Relaxed structures from a DFT study of BH3 adsorbed on Si(111), with one H on each top Si atom

They can include metastable forms and reference structures, such as a clean host or a free molecule. Learned potentials proposed many of the starting structures, and made any amorphous part.

A slab (BH21Si54), relaxed in r2SCAN+rVV10 with the first 27 atoms held:
76
Lattice="11.531 0 0 -5.7655 9.9862 0 0 0 27" pbc="T T F"
H 1.922 1.11 5
H 5.766 1.11 5
H 9.609 1.11 5
H 0 4.438 5
H 3.844 4.438 5
H 7.687 4.438 5
H -1.922 7.767 5
H 1.922 7.767 5
H 5.766 7.767 5
Si 1.922 1.11 6.496
Si 5.766 1.11 6.496
Si 9.609 1.11 6.496
Si 0 4.438 6.496
Si 3.844 4.438 6.496
Si 7.687 4.438 6.496
Si -1.922 7.767 6.496
Si 1.922 7.767 6.496
Si 5.766 7.767 6.496
Si 0 0 7.28
Si 3.844 0 7.28
Si 7.687 0 7.28
Si -1.922 3.329 7.28
Si 1.922 3.329 7.28
Si 5.766 3.329 7.28
Si -3.844 6.657 7.28
Si 0 6.657 7.28
Si 3.844 6.657 7.28
Si 7.688 0 9.629
Si -1.921 3.329 9.63
Si 1.922 3.326 9.633
Si 5.766 3.329 9.63
Si -3.843 6.656 9.626
Si 0.002 6.656 9.63
Si 3.842 6.656 9.63
Si -1.918 9.984 9.627
Si 5.763 9.985 9.627
Si 0 2.215 10.419
Si 3.845 2.215 10.419
Si 7.688 2.219 10.416
Si -1.921 5.549 10.414
Si 1.923 5.545 10.422
Si 5.767 5.549 10.414
Si -3.843 8.878 10.401
Si 0.003 8.875 10.417
Si 3.843 8.875 10.417
Si -3.843 8.903 12.746
Si -0.021 2.228 12.775
Si 3.868 2.228 12.775
Si 7.689 2.224 12.767
Si 1.923 5.543 12.776
Si -1.926 5.557 12.764
Si 5.771 5.558 12.764
Si 0.002 8.875 12.769
Si 3.843 8.875 12.769
Si 5.779 1.104 13.54
Si 9.6 1.104 13.54
Si 1.924 1.155 13.531
Si -0.009 4.449 13.539
Si 3.855 4.449 13.54
Si 7.689 4.443 13.53
Si -1.93 7.779 13.522
Si 1.924 7.764 13.534
Si 5.777 7.78 13.523
H 1.937 0.451 15.036
H 5.786 1.105 15.034
H 9.593 1.105 15.034
H 1.923 2.543 15.014
H 7.689 4.443 15.025
H -0.027 4.459 15.032
H 3.873 4.46 15.033
H -1.939 7.781 15.018
H 1.924 7.768 15.029
H 5.787 7.782 15.018
B 1.913 1.545 15.719
H 0.858 1.44 16.275
H 2.951 1.45 16.309

A slab (BH21Si54), relaxed in r2SCAN+rVV10 with the first 27 atoms held:
76
Lattice="11.531 0 0 -5.7655 9.9862 0 0 0 27" pbc="T T F"
H 1.922 1.11 5
H 5.766 1.11 5
H 9.609 1.11 5
H 0 4.438 5
H 3.844 4.438 5
H 7.687 4.438 5
H -1.922 7.767 5
H 1.922 7.767 5
H 5.766 7.767 5
Si 1.922 1.11 6.496
Si 5.766 1.11 6.496
Si 9.609 1.11 6.496
Si 0 4.438 6.496
Si 3.844 4.438 6.496
Si 7.687 4.438 6.496
Si -1.922 7.767 6.496
Si 1.922 7.767 6.496
Si 5.766 7.767 6.496
Si 0 0 7.28
Si 3.844 0 7.28
Si 7.687 0 7.28
Si -1.922 3.329 7.28
Si 1.922 3.329 7.28
Si 5.766 3.329 7.28
Si -3.844 6.657 7.28
Si 0 6.657 7.28
Si 3.844 6.657 7.28
Si 7.689 0.001 9.633
Si -1.922 3.332 9.627
Si 1.923 3.329 9.626
Si 5.765 3.328 9.63
Si -3.844 6.657 9.629
Si 0 6.659 9.63
Si 3.843 6.657 9.63
Si -5.762 9.984 9.627
Si -1.92 9.985 9.63
Si -0.001 2.218 10.401
Si 3.843 2.218 10.414
Si 7.691 2.221 10.419
Si -1.921 5.549 10.418
Si 1.921 5.546 10.414
Si 5.766 5.547 10.416
Si -3.841 8.875 10.417
Si 0.003 8.877 10.422
Si 3.848 8.877 10.419
Si -0.022 2.205 12.746
Si 3.833 2.218 12.763
Si 7.669 2.233 12.775
Si -1.921 5.549 12.769
Si 1.916 5.537 12.764
Si 5.762 5.544 12.767
Si -3.841 8.875 12.769
Si 0.004 8.878 12.776
Si 3.848 8.851 12.775
Si 1.907 1.11 13.522
Si 5.751 1.112 13.539
Si 9.57 1.085 13.531
Si -0.006 4.422 13.523
Si 3.84 4.434 13.53
Si 7.687 4.449 13.54
Si -1.918 7.767 13.534
Si 1.918 7.751 13.54
Si 5.777 7.758 13.54
H 8.367 0.39 15.012
H 1.901 1.118 15.018
H 5.734 1.122 15.032
H 10.186 1.425 15.036
H -0.003 4.412 15.018
H 3.84 4.434 15.025
H 7.683 4.454 15.034
H 1.918 7.73 15.033
H -1.922 7.765 15.029
H 5.779 7.752 15.034
B 9.23 0.892 15.718
H 9.833 0.035 16.299
H 8.795 1.853 16.284

A slab (BH21Si54), relaxed in r2SCAN+rVV10 with the first 27 atoms held:
76
Lattice="11.531 0 0 -5.7655 9.9862 0 0 0 27" pbc="T T F"
H 1.922 1.11 5
H 5.766 1.11 5
H 9.609 1.11 5
H 0 4.438 5
H 3.844 4.438 5
H 7.687 4.438 5
H -1.922 7.767 5
H 1.922 7.767 5
H 5.766 7.767 5
Si 1.922 1.11 6.496
Si 5.766 1.11 6.496
Si 9.609 1.11 6.496
Si 0 4.438 6.496
Si 3.844 4.438 6.496
Si 7.687 4.438 6.496
Si -1.922 7.767 6.496
Si 1.922 7.767 6.496
Si 5.766 7.767 6.496
Si 0 0 7.28
Si 3.844 0 7.28
Si 7.687 0 7.28
Si -1.922 3.329 7.28
Si 1.922 3.329 7.28
Si 5.766 3.329 7.28
Si -3.844 6.657 7.28
Si 0 6.657 7.28
Si 3.844 6.657 7.28
Si -1.921 3.329 9.629
Si 1.919 3.327 9.627
Si 5.769 3.327 9.627
Si -3.843 6.658 9.63
Si 0.001 6.658 9.63
Si 3.844 6.655 9.633
Si -1.921 9.985 9.626
Si 1.924 9.985 9.63
Si 5.764 9.985 9.63
Si -0.001 2.218 10.417
Si 3.845 2.221 10.401
Si 7.69 2.218 10.417
Si -1.921 5.548 10.416
Si 1.923 5.543 10.419
Si 5.767 5.544 10.419
Si -3.842 8.878 10.414
Si 0.001 8.878 10.414
Si 3.845 8.873 10.422
Si 3.845 2.245 12.746
Si 0 2.218 12.769
Si 7.69 2.218 12.769
Si -1.92 5.552 12.767
Si 1.901 5.557 12.776
Si 5.79 5.557 12.775
Si -3.838 8.886 12.764
Si -0.004 8.886 12.764
Si 3.845 8.872 12.775
Si 1.933 1.122 13.523
Si 5.757 1.122 13.522
Si 9.611 1.106 13.534
Si -0.01 4.433 13.54
Si 7.701 4.433 13.54
Si 3.846 4.484 13.531
Si -1.92 7.772 13.53
Si 1.913 7.778 13.539
Si 5.777 7.778 13.539
H 1.943 1.124 15.018
H 5.748 1.124 15.018
H 9.611 1.11 15.029
H 3.86 3.78 15.035
H -0.016 4.434 15.034
H 7.707 4.434 15.034
H 3.846 5.873 15.013
H -1.92 7.772 15.025
H 1.895 7.789 15.032
H 5.796 7.789 15.033
B 3.853 4.875 15.718
H 2.809 4.769 16.295
H 4.902 4.782 16.288
